Computed properties of BaPbAsCl (Pmm2)

The formula and the starting structure were drawn at random, so another structure may well be more stable.

Method
Our DFT code relaxed the cell in PBEsol, with our DFT code's soft PAW datasets, plane waves to 420 eV, Gaussian smearing of 0.1 eV. A copy was also relaxed with the machine-learned potential PET-OMat-S and PBE (VASP).

Computing times, on virtual CPUs of a shared Intel Xeon (Granite Rapids) server
Method | k-points | One run
PBEsol (our DFT code) | 8×5×8 | 32 s on 1 CPU
PBE (VASP) | 8×5×8 | not given
SCAN (VASP) | 8×5×8 | not given
HSE06 (our DFT code) | 5×3×4 | 3.1 min on 1 CPU
PET-OMat-S | n/a | under 1 s on 1 CPU
One run is the wall time to compute the 4-atom cell from scratch, at fixed geometry with those k-points, plus any analysis of its bands, orbitals and charges, which differs between methods.

A machine-learned potential finds that this structure, once disturbed, distorts and gains at least 96 meV per atom.

Properties
Property | Method and value
Formation energy (eV/atom) | PBEsol gives −1.041, PET-OMat-S gives −1.099, PBE gives −1.031
Volume per atom (Å³) | PBEsol gives 31.41, PET-OMat-S gives 34.07, PBE gives 34.03
Highest TO phonon at Γ (cm⁻¹) | PBEsol gives 153, PET-OMat-S gives 128

It has no band gap in PBEsol.

Stability
At 0 K, PBEsol finds it unstable against strain.

Structure
The crystal is orthorhombic (Pmm2). Its primitive cell in POSCAR format:
BaPbAsCl
1.0
4.3339 0 0
0 6.3792 0
0 0 4.5443
Cl As Ba Pb
1 1 1 1
Direct
0.5 0 0.044
0 0.5 0.6255
0 0 0.5367
0.5 0.5 0.0301

Ba has 2 As at 3.22 and 4 Cl at 3.12 to 3.16 Å.